Relaxed surfaces of Nb4GaC2 (Cmcm)

Miller indices refer to the conventional cell with roughly a = 3.3 Å, b = 10.7 Å, c = 11.3 Å. A slab's termination, or an adsorbate's site, needn't be the most stable one. Unless it was free, the lattice is the bulk crystal's, which may come from another functional.

A (130) slab with F added as an adsorbate (16 C, 1 F, 8 Ga and 32 Nb atoms), relaxed in r2SCAN with the first 28 atoms held:
57
Lattice="7.2411 0 0 0 11.1959 0 0 0 23.5484" pbc="T T F"
Ga 6.866 8.397 5.925
Nb 2.219 8.397 6.502
Nb 4.754 6.795 6.579
Nb 4.754 9.999 6.579
C 2.628 6.262 6.683
C 2.628 10.532 6.683
C 5.531 0.734 7.025
C 5.531 4.864 7.025
Nb 0.432 5.658 7.08
Nb 0.432 11.135 7.08
Ga 1.293 2.799 7.239
Nb 3.437 1.202 7.445
Nb 3.437 4.396 7.445
Nb 5.964 2.799 7.534
Ga 4.618 8.397 8.602
Nb 7.216 8.397 8.656
Nb 2.518 6.789 8.887
Nb 2.518 10.005 8.887
C 0.382 6.287 9.13
C 0.382 10.507 9.13
Nb 5.439 5.633 9.336
Nb 5.439 11.161 9.336
C 3.272 0.719 9.551
C 3.272 4.879 9.551
Nb 1.153 1.244 9.819
Nb 1.153 4.354 9.819
Nb 3.722 2.799 9.915
Ga 6.281 2.799 10.06
Ga 2.367 8.397 11.006
Nb 4.922 8.397 11.137
Nb 0.248 6.84 11.224
Nb 0.248 9.954 11.224
C 5.37 6.31 11.502
C 5.37 10.484 11.502
Nb 3.201 0.044 11.715
Nb 3.201 5.554 11.715
C 1.009 0.688 11.913
C 1.009 4.91 11.914
Nb 6.113 1.209 12.161
Nb 6.113 4.389 12.161
Nb 1.432 2.799 12.35
Ga 4.008 2.799 12.463
Nb 2.676 8.397 13.542
Nb 5.196 6.79 13.604
Nb 5.196 10.004 13.604
Ga 0.1 8.397 13.785
Nb 0.988 0.132 13.971
Nb 0.988 5.467 13.971
C 3.107 6.319 14.021
C 3.107 10.476 14.021
C 6.031 0.641 14.334
C 6.031 4.957 14.334
Nb 3.879 1.204 14.515
Nb 3.879 4.394 14.515
Nb 6.348 2.799 14.603
Ga 1.655 2.8 15.029
F 4.674 2.798 15.967

A (130) slab with F added as an adsorbate (16 C, 1 F, 8 Ga and 32 Nb atoms), relaxed in r2SCAN with the first 28 atoms held:
57
Lattice="7.2411 0 0 0 11.1959 0 0 0 23.5484" pbc="T T F"
Ga 6.866 8.397 5.925
Nb 2.219 8.397 6.502
Nb 4.754 6.795 6.579
Nb 4.754 9.999 6.579
C 2.628 6.262 6.683
C 2.628 10.532 6.683
C 5.531 0.734 7.025
C 5.531 4.864 7.025
Nb 0.432 5.658 7.08
Nb 0.432 11.135 7.08
Ga 1.293 2.799 7.239
Nb 3.437 1.202 7.445
Nb 3.437 4.396 7.445
Nb 5.964 2.799 7.534
Ga 4.618 8.397 8.602
Nb 7.216 8.397 8.656
Nb 2.518 6.789 8.887
Nb 2.518 10.005 8.887
C 0.382 6.287 9.13
C 0.382 10.507 9.13
Nb 5.439 5.633 9.336
Nb 5.439 11.161 9.336
C 3.272 0.719 9.551
C 3.272 4.879 9.551
Nb 1.153 1.244 9.819
Nb 1.153 4.354 9.819
Nb 3.722 2.799 9.915
Ga 6.281 2.799 10.06
Ga 2.365 8.405 10.988
Nb 4.922 8.407 11.127
Nb 0.25 6.848 11.228
Nb 0.252 9.957 11.229
C 5.373 6.327 11.497
C 5.37 10.492 11.487
Nb 3.19 0.012 11.698
Nb 3.216 5.563 11.71
C 1.036 0.703 11.914
C 1.013 4.923 11.918
Nb 6.137 1.199 12.154
Nb 6.107 4.401 12.153
Nb 1.42 2.821 12.361
Ga 4.015 2.719 12.53
Nb 2.68 8.428 13.513
Nb 5.212 6.822 13.599
Nb 5.209 10.018 13.581
Ga 0.109 8.421 13.814
Nb 0.994 0.094 13.955
Nb 0.974 5.547 13.963
C 3.115 6.369 14.029
C 3.138 10.505 13.995
C 6.054 0.666 14.329
C 6.016 4.949 14.345
Nb 3.889 4.441 14.44
Nb 6.417 2.81 14.522
Nb 3.944 1.118 14.862
Ga 1.764 2.9 15.071
F 3.99 0.834 16.714

A (136) slab (28 C, 14 Ga and 56 Nb atoms), relaxed in r2SCAN:
98
Lattice="7.2411 0 0 -0.9359 18.2812 0 0 0 24.9884" pbc="T T F"
Nb 5.234 11.02 7.527
C 4.535 2.606 7.588
Ga 0.853 8.015 7.678
C -0.074 11.694 7.82
Nb 5.479 8.162 7.892
Nb 0.705 5.24 8.04
Ga 3.693 16.393 8.216
Nb 4.582 0.729 8.31
Nb 2.025 12.128 8.325
Nb 2.661 2.965 8.431
C 4.278 12.684 8.43
Nb 6.272 16.321 8.543
C 0.508 3.251 8.7
Nb 6.323 13.379 8.815
C 2.542 0.873 8.859
Nb 2.961 9.125 8.903
Nb 5.668 3.33 9.122
Nb 3.105 6.237 9.147
C 5.064 9.694 9.196
Ga 1.381 14.605 9.248
Ga 5.738 6.034 9.265
Nb -0.019 10.289 9.573
Nb 0.495 1.228 9.69
Nb 1.569 17.223 9.751
Nb 3.949 14.389 9.866
C 2.13 10.864 9.986
C 5.5 1.368 10.132
Nb 4.252 11.395 10.218
C -0.559 17.259 10.347
Nb 0.643 7.253 10.37
C 2.766 7.777 10.598
Ga 3.6 4.195 10.73
Nb 0.962 4.302 10.677
Nb 3.439 1.516 10.878
Nb 4.974 8.377 11.029
Nb 4.53 17.496 11.065
Nb -0.664 15.249 11.231
Ga 6.388 12.593 11.314
Nb 1.704 12.575 11.351
C -0.093 8.998 11.451
Nb 2.026 9.534 11.654
C 2.352 17.733 11.684
C 4.436 15.359 11.777
Nb 5.702 5.333 11.864
Nb 5.927 2.378 12.067
C 0.554 5.908 12.086
Ga 1.273 2.242 12.221
Nb 0.251 17.84 12.273
Nb 2.726 6.477 12.494
Nb 2.258 15.617 12.494
Nb 4.264 13.395 12.715
Ga 4.178 10.712 12.767
C 4.897 7.045 12.902
Nb -0.476 10.575 12.921
Nb -0.251 7.62 13.124
C 0.08 15.876 13.211
Nb 3.425 3.419 13.334
C 2.164 13.502 13.304
C 5.544 3.955 13.538
Nb 3.747 0.378 13.637
Ga 6.305 0.361 13.674
Nb 5.179 15.986 13.757
Nb -0.015 13.739 13.923
Nb 0.477 4.577 13.959
Nb 2.013 11.438 14.111
Nb 4.489 8.651 14.311
Ga 1.851 8.758 14.259
C 2.686 5.176 14.391
Nb 4.809 5.7 14.618
C 5.074 13.976 14.642
Nb 1.199 1.558 14.77
C -0.049 11.585 14.857
C 3.321 2.09 15.003
Nb 0.567 16.845 15.122
Nb 2.947 14.012 15.237
Nb 4.956 11.725 15.298
Nb 5.47 2.665 15.416
Ga -0.287 6.92 15.724
Ga 3.134 16.629 15.741
C 0.387 3.259 15.792
Nb 2.346 6.716 15.842
Nb -0.217 9.624 15.866
Nb 2.49 3.829 16.086
C 2.909 12.081 16.13
Nb 5.433 17.856 16.173
C 4.943 9.702 16.289
Nb 5.485 14.914 16.446
C 1.173 0.269 16.559
Nb 2.79 9.988 16.558
Nb 3.426 0.825 16.663
Nb 0.87 12.224 16.678
Ga 0.822 14.842 16.772
Nb 4.746 7.714 16.948
Nb -0.027 4.791 17.096
C 5.525 1.259 17.168
Ga 4.598 4.939 17.311
C 0.916 10.347 17.401
Nb 0.218 1.934 17.462

A (023) slab (16 C, 8 Ga and 32 Nb atoms), relaxed in r2SCAN with the first 23 atoms held:
56
Lattice="3.3013 0 0 1.6507 19.4047 0 0 0 26.7095" pbc="T T F"
Nb 1.651 9.981 11.345
C 3.301 11.372 11.694
C 3.301 1.864 11.831
Ga 3.301 7.936 11.851
Nb 1.651 12.945 11.962
C 1.651 4.622 12.093
Ga 3.301 17.954 12.074
C 3.301 14.518 12.23
Nb 1.651 15.909 12.579
Nb 1.651 2.657 13.025
Nb 3.301 0.177 13.223
Nb 3.301 5.4 13.486
Nb 3.301 10.624 13.749
Nb 1.651 8.143 13.947
Nb 3.301 14.296 14.393
C 1.651 15.687 14.742
C 1.651 6.179 14.879
Ga 1.651 12.251 14.899
Nb 3.301 17.26 15.01
Ga 3.301 2.864 15.122
C 3.301 8.937 15.141
C 1.651 18.833 15.279
Nb 1.651 0.819 15.628
Nb 1.651 16.199 7.64
Nb 3.301 1.837 7.813
Nb 3.301 18.87 7.841
Nb 3.301 5.809 8.383
C 1.651 7.147 8.539
Ga 1.651 3.661 8.706
C 3.301 16.862 8.771
Ga 1.651 13.606 8.866
C 3.301 0.263 9.068
Nb 3.301 8.59 9.149
C 1.651 10.165 9.117
Nb 3.301 11.516 9.482
Nb 1.651 17.736 9.978
Nb 3.301 15.177 10.187
Nb 1.651 1.075 10.463
Nb 1.651 6.306 10.672
Nb 3.301 3.824 10.88
Nb 3.301 6.975 16.085
Nb 1.651 4.496 16.289
Nb 1.651 9.736 16.49
Nb 1.651 14.995 16.833
Nb 3.301 12.54 16.997
Nb 1.651 18.715 17.482
Nb 3.301 2.238 17.826
C 1.651 0.675 17.854
C 3.301 10.586 17.868
Ga 3.301 16.653 17.964
C 1.651 13.228 18.086
Ga 1.651 7.18 18.264
C 1.651 3.691 18.432
Nb 3.301 5.03 18.584
Nb 1.651 11.333 19.04
Nb 3.301 9.01 19.149

A (011) slab (12 C, 6 Ga and 24 Nb atoms), relaxed in r2SCAN with the first 18 atoms held:
42
Lattice="3.3013 0 0 0 15.3945 0 0 0 26.5033" pbc="T T F"
Nb 1.651 5.778 11.232
Ga 0 0.371 11.338
Nb 1.651 13.661 11.429
Nb 0 8.249 11.529
C 1.651 3.668 11.757
C 0 6.32 12.56
Nb 1.651 1.739 12.787
Nb 0 11.721 12.888
Ga 1.651 9.617 12.978
Nb 0 4.21 13.084
C 1.651 13.015 13.505
Nb 1.651 6.807 14.079
Nb 0 14.504 14.079
C 1.651 0.599 14.654
Nb 0 9.404 15.074
Ga 1.651 3.997 15.18
Nb 0 1.893 15.271
Nb 1.651 11.875 15.371
Nb 0 2.016 7.482
Nb 1.651 4.35 7.891
C 0 15.326 8.002
C 1.651 2.518 8.767
Nb 0 13.425 8.937
Ga 0 6.027 9.049
Nb 1.651 0.42 9.215
Nb 1.651 8.207 9.172
C 0 9.495 9.558
Nb 0 3.106 10.288
Nb 1.651 10.821 10.365
C 0 12.374 10.795
C 0 7.267 15.608
C 1.651 9.946 16.429
Nb 0 5.346 16.655
Nb 1.651 0.015 16.789
Nb 1.651 7.811 16.958
Ga 0 13.211 16.984
C 0 1.267 17.423
Nb 0 10.39 17.643
Nb 1.651 2.825 17.707
C 0 4.138 18.581
Nb 1.651 5.439 19.005
Ga 0 7.619 19.14

A (112) slab (16 C, 8 Ga and 32 Nb atoms), relaxed in r2SCAN:
56
Lattice="5.5349 0 0 1.9691 12.8478 0 0 0 25.691" pbc="T T F"
Ga 6.638 12.213 7.515
Nb 0.927 1.278 7.603
C 6.316 8.176 7.744
C 5.324 2.829 8.232
Nb 4.19 11.677 8.465
Nb 1.85 9.696 8.551
Nb 3.604 1.701 8.933
Nb 1.678 6.782 8.864
Nb 4.93 4.743 8.993
Nb 4.612 8.215 8.96
Ga 2.401 4.282 9.367
C 1.689 0.613 9.465
C 2.653 8.249 10.024
C 5.447 6.607 10.118
Nb 0.704 2.403 10.158
Nb 7.394 12.431 10.176
Ga 5.586 10.48 10.318
C 4.418 1.4 10.884
Nb 3.195 10.008 11.221
Nb 6.471 8.117 11.366
Nb 2.564 0.208 11.488
Nb 3.607 6.689 11.5
Nb 3.81 3.39 11.626
Nb 6.264 5.193 11.579
C 2.672 11.927 12.134
Ga 1.519 2.863 12.622
Nb 5.233 0.899 12.799
C 4.456 5.087 12.844
C 1.691 6.697 12.847
Nb 6.449 10.886 12.892
Ga 4.628 8.922 13.069
C 5.445 12.705 13.557
Nb 5.418 6.591 14.112
Nb 2.337 8.394 14.065
Nb 2.54 5.095 14.191
Nb 3.583 11.576 14.203
Nb 5.211 3.667 14.325
Nb 2.953 1.776 14.47
C 1.729 10.384 14.807
Ga 0.561 1.304 15.373
Nb 5.443 9.381 15.533
Nb 6.257 12.201 15.515
C 6.235 5.177 15.573
C 3.494 3.535 15.667
C 4.458 11.171 16.225
Ga 3.746 7.502 16.324
Nb 1.535 3.569 16.731
Nb 1.217 7.041 16.698
Nb 4.469 5.002 16.827
Nb 2.543 10.083 16.758
Nb 4.297 2.089 17.14
Nb 1.957 0.107 17.226
C 6.358 8.955 17.459
C 5.366 3.608 17.947
Nb 5.22 10.506 18.088
Ga 7.013 12.419 18.176

A (045) slab (24 C, 12 Ga and 48 Nb atoms), relaxed in r2SCAN with the first 34 atoms held:
84
Lattice="3.3013 0 0 1.6507 34.6289 0 0 0 26.0574" pbc="T T F"
Nb 3.301 31.419 10.959
Nb 1.651 18.59 11.092
Nb 3.301 21.078 11.113
C 1.651 32.963 11.365
Ga 3.301 1.77 11.511
C 1.651 5.093 11.561
Nb 3.301 13.222 11.792
Nb 1.651 23.77 11.813
Nb 3.301 34.317 11.835
C 3.301 7.817 12.065
Ga 1.651 11.14 12.116
C 1.651 14.577 12.262
Nb 3.301 26.461 12.514
Nb 1.651 28.95 12.535
Nb 3.301 16.12 12.667
Nb 1.651 3.29 12.8
Nb 3.301 5.779 12.821
C 1.651 17.663 13.073
Ga 1.651 21.1 13.219
C 3.301 24.423 13.27
Nb 1.651 8.47 13.522
Nb 3.301 19.018 13.543
Nb 1.651 32.551 13.5
C 1.651 27.147 13.774
Ga 3.301 30.47 13.824
C 3.301 33.906 13.97
Nb 3.301 11.162 14.222
Nb 1.651 13.65 14.243
Nb 3.301 0.821 14.376
Nb 3.301 22.619 14.508
Nb 1.651 25.108 14.529
C 1.651 2.364 14.781
Ga 1.651 5.8 14.927
C 3.301 9.123 14.978
Nb 3.301 2.97 7.492
Nb 1.651 5.357 7.666
C 3.301 0.964 8.249
Nb 1.651 9.33 8.471
Ga 3.301 7.165 8.601
Nb 3.301 19.762 8.649
C 1.651 3.615 8.705
C 3.301 10.651 8.743
Nb 1.651 22.426 9.062
Nb 3.301 24.761 9.23
Nb 1.651 1.588 9.398
Nb 1.651 33.803 9.392
Nb 1.651 12.038 9.481
C 3.301 13.609 9.591
Ga 3.301 17.076 9.683
C 1.651 20.358 9.807
Nb 1.651 14.926 10.082
Nb 3.301 4.367 10.16
Nb 3.301 28.644 10.204
Ga 1.651 26.459 10.339
C 3.301 23.091 10.369
C 1.651 29.974 10.402
Nb 1.651 7.122 10.791
Nb 3.301 9.619 10.79
Nb 3.301 3.752 15.215
Nb 3.301 27.827 15.182
Nb 1.651 17.328 15.26
C 1.651 11.856 15.506
Ga 3.301 15.173 15.68
C 3.301 18.64 15.749
Nb 1.651 20.218 15.854
Nb 1.651 30.575 15.937
Nb 3.301 33.043 15.994
Nb 3.301 7.325 16.227
Nb 1.651 9.795 16.269
Nb 3.301 12.452 16.649
C 3.301 21.609 16.572
C 1.651 28.556 16.634
Ga 3.301 25.127 16.723
Nb 1.651 22.942 16.817
Nb 1.651 2.074 16.95
C 3.301 31.166 17.086
Ga 1.651 34.601 17.26
C 3.301 3.402 17.434
Nb 1.651 4.96 17.555
Nb 1.651 26.872 17.766
Nb 3.301 29.199 17.869
C 3.301 6.363 18.286
Ga 3.301 9.874 18.454
Nb 1.651 7.696 18.569

A (012) slab (20 C, 10 Ga and 40 Nb atoms), relaxed in r2SCAN with the first 26 atoms held:
70
Lattice="3.3013 0 0 0 23.9148 0 0 0 27.9562" pbc="T T F"
Ga 1.651 23.656 12.213
Nb 0 11.931 12.337
Nb 0 15.655 12.507
Nb 1.651 3.937 12.634
Nb 0 6.716 12.741
C 1.651 17.079 12.676
Nb 0 18.673 12.741
Nb 1.651 9.495 12.849
C 1.651 20.268 12.807
Nb 0 21.692 12.976
Nb 0 1.501 13.146
Ga 1.651 13.691 13.269
C 0 10.435 13.932
C 1.651 7.666 14.024
Ga 0 4.409 14.687
Nb 1.651 16.599 14.81
Nb 1.651 20.324 14.98
Nb 0 8.605 15.107
C 0 21.747 15.149
Nb 1.651 11.384 15.215
Nb 1.651 23.342 15.215
C 0 1.021 15.28
Nb 0 14.164 15.322
Nb 1.651 2.445 15.449
Nb 1.651 6.17 15.62
Ga 0 18.36 15.743
Nb 0 2.765 7.881
Nb 1.651 0.157 8.015
Ga 1.651 4.871 8.107
C 0 1.061 9.026
C 1.651 22.327 9.159
Ga 0 18.922 9.744
Nb 1.651 7.138 10.013
Nb 1.651 11.119 10.118
C 0 12.463 10.098
Nb 0 23.14 10.168
Nb 0 4.801 10.284
C 0 15.529 10.279
Nb 1.651 1.974 10.391
Nb 1.651 13.982 10.511
Nb 1.651 16.929 10.477
Nb 1.651 20.72 10.639
Ga 0 9.042 10.703
C 1.651 5.716 11.476
C 0 3.006 11.559
C 1.651 15.1 16.402
C 0 12.342 16.527
Ga 1.651 9.134 17.106
Nb 0 21.365 17.262
Nb 0 1.18 17.499
Nb 0 4.12 17.546
Nb 1.651 13.291 17.611
C 1.651 2.584 17.712
C 1.651 5.714 17.741
Nb 0 16.071 17.65
Nb 1.651 18.852 17.793
Nb 0 7.169 17.857
Nb 0 10.846 18.141
Ga 1.651 23.097 18.363
C 1.651 17.044 18.936
C 0 19.867 18.878
Nb 1.651 5.784 19.813
Ga 0 13.663 19.764
Nb 1.651 8.717 19.902
Nb 1.651 20.666 19.917
Nb 0 17.99 20.048
C 0 7.108 20.122
Nb 1.651 11.564 20.349
C 0 10.215 20.356
Nb 1.651 15.613 20.354

A (001) slab (8 C, 4 Ga and 16 Nb atoms), relaxed in r2SCAN:
28
Lattice="3.3013 0 0 0 10.5661 0 0 0 25.9759" pbc="T T F"
Ga 1.651 6.392 7.431
Nb 0 4.412 7.617
Nb 1.651 2.423 9.031
Nb 0 7.907 8.967
C 1.651 9.232 9.453
C 0 3.781 9.55
Nb 1.651 5.255 10.202
Nb 0 10.514 10.332
C 0 6.749 10.778
C 1.651 1.432 10.947
Nb 0 2.776 11.417
Nb 1.651 8.06 11.396
Nb 0 6.152 12.919
Ga 1.651 4.162 12.997
Ga 0 9.445 12.978
Nb 1.651 0.869 13.057
Nb 0 2.777 14.58
Nb 1.651 8.059 14.559
C 0 6.715 15.029
C 1.651 1.466 15.198
Nb 1.651 5.23 15.644
Nb 0 10.538 15.774
C 1.651 9.064 16.426
C 0 3.949 16.522
Nb 0 7.706 16.945
Nb 1.651 2.624 17.009
Nb 1.651 9.695 18.359
Ga 0 1.109 18.545

A (021) slab (12 C, 6 Ga and 24 Nb atoms), relaxed in r2SCAN with the first 19 atoms held:
42
Lattice="3.3013 0 0 1.6507 12.3797 0 0 0 29.4627" pbc="T T F"
Nb 1.651 4.53 11.95
Ga 1.651 0.205 12.168
Nb 3.301 9.572 12.342
Ga 3.301 6.559 12.517
Nb 3.301 2.234 12.735
C 1.651 3.272 13.723
C 1.651 9.563 13.938
Nb 1.651 11.732 14.094
Nb 1.651 7.409 14.319
Nb 3.301 4.509 14.731
Nb 1.651 1.609 15.144
Nb 3.301 9.666 15.368
C 3.301 11.835 15.524
C 1.651 5.746 15.739
Nb 3.301 6.785 16.728
Ga 3.301 2.459 16.946
Nb 1.651 11.826 17.12
Ga 1.651 8.814 17.295
Nb 1.651 4.488 17.513
Ga 1.651 10.386 7.325
Nb 1.651 7.223 7.855
Nb 1.651 0.049 8.076
C 3.301 1.158 8.863
C 3.301 7.323 9.144
Nb 3.301 9.501 9.314
Nb 3.301 5.162 9.554
Nb 1.651 2.188 10.037
Nb 1.651 11.76 10.337
Nb 1.651 7.431 10.605
C 1.651 9.625 10.757
C 3.301 3.494 10.952
C 3.301 5.498 18.507
C 3.301 11.813 18.778
Nb 1.651 1.644 18.888
Nb 3.301 9.664 19.154
Nb 1.651 6.821 19.384
Nb 3.301 3.863 19.905
C 3.301 1.791 20.175
Nb 1.651 12.019 20.176
C 3.301 7.792 20.579
Nb 1.651 8.879 21.378
Ga 3.301 10.878 22.048
